Relaxed structures: Ra2MnF6

One point defect at a time was put into Ra2MnF6: Ra vacancy; F interstitial; H interstitial. The perfect cell has 27 atoms. Its lattice was held, and the atoms relaxed.

Ra2MnF6 (P-3m1), spin-polarized, relaxed in r2SCAN (VASP):
{"group": "P-3m1", "cell": {"a": 6.009, "c": 4.601}, "sites": [["F", "6i", 0.1741, 0.3482, 0.7658], ["Mn", "1a", 0, 0, 0], ["Ra", "2d", "1/3", "2/3", 0.2701]]}

Ra2MnF6 (P-3m1), spin-polarized, relaxed in PBEsol (VASP):
{"group": "P-3m1", "cell": {"a": 5.968, "c": 4.56}, "sites": [["F", "6i", 0.1746, 0.3493, 0.2352], ["Mn", "1a", 0, 0, 0], ["Ra", "2d", "1/3", "2/3", 0.7312]]}

A neutral Ra vacancy in Ra2MnF6 (P-3m1), 27-atom cell, spin-polarized, relaxed in r2SCAN (VASP):
{"group": "R3", "cell": {"a": 10.408, "c": 13.804}, "sites": [["F", "9b", 0.0027, 0.1807, 0.9223], ["F", "9b", 0.0049, 0.1806, 0.2629], ["F", "9b", 0.0174, 0.5111, 0.404], ["F", "9b", 0.1604, 0.3415, 0.4116], ["F", "9b", 0.163, 0.0058, 0.589], ["F", "9b", 0.1674, 0.8103, 0.0764], ["Mn", "9b", 0.0068, 0.3372, 0.6706], ["Ra", "3a", 0, 0, 0.4281], ["Ra", "3a", 0, 0, 0.7563], ["Ra", "9b", 0.0163, 0.6683, 0.9052]]}

A neutral Ra vacancy in Ra2MnF6 (P-3m1), 27-atom cell, spin-polarized, relaxed in PBEsol (VASP):
{"group": "R3", "cell": {"a": 10.336, "c": 13.679}, "sites": [["F", "9b", 0.0044, 0.1804, 0.9229], ["F", "9b", 0.0057, 0.1803, 0.2626], ["F", "9b", 0.0174, 0.512, 0.4039], ["F", "9b", 0.1612, 0.3433, 0.4117], ["F", "9b", 0.1618, 0.0053, 0.5882], ["F", "9b", 0.1659, 0.8072, 0.0766], ["Mn", "9b", 0.007, 0.3375, 0.6707], ["Ra", "3a", 0, 0, 0.4281], ["Ra", "3a", 0, 0, 0.7551], ["Ra", "9b", 0.0165, 0.6679, 0.9057]]}

A neutral H interstitial in Ra2MnF6 (P-3m1), 27-atom cell, spin-polarized, relaxed in r2SCAN (VASP):
{"group": "R-3", "cell": {"a": 10.408, "c": 13.804}, "sites": [["F", "18f", 0.0004, 0.1778, 0.4065], ["F", "18f", 0.0011, 0.1748, 0.747], ["F", "18f", 0.0014, 0.827, 0.9218], ["H", "3b", 0, 0, 0.5], ["Mn", "3a", 0, 0, 0], ["Mn", "6c", 0, 0, 0.328], ["Ra", "18f", 0.0001, 0.6648, 0.7569]]}

A neutral H interstitial in Ra2MnF6 (P-3m1), 27-atom cell, spin-polarized, relaxed in PBEsol (VASP):
{"group": "R-3", "cell": {"a": 10.336, "c": 13.679}, "sites": [["F", "18f", 0.0003, 0.1786, 0.4074], ["F", "18f", 0.0011, 0.1753, 0.7467], ["F", "18f", 0.0015, 0.8264, 0.9215], ["H", "3b", 0, 0, 0.5], ["Mn", "3a", 0, 0, 0], ["Mn", "6c", 0, 0, 0.3287], ["Ra", "18f", 0.0002, 0.6652, 0.7565]]}
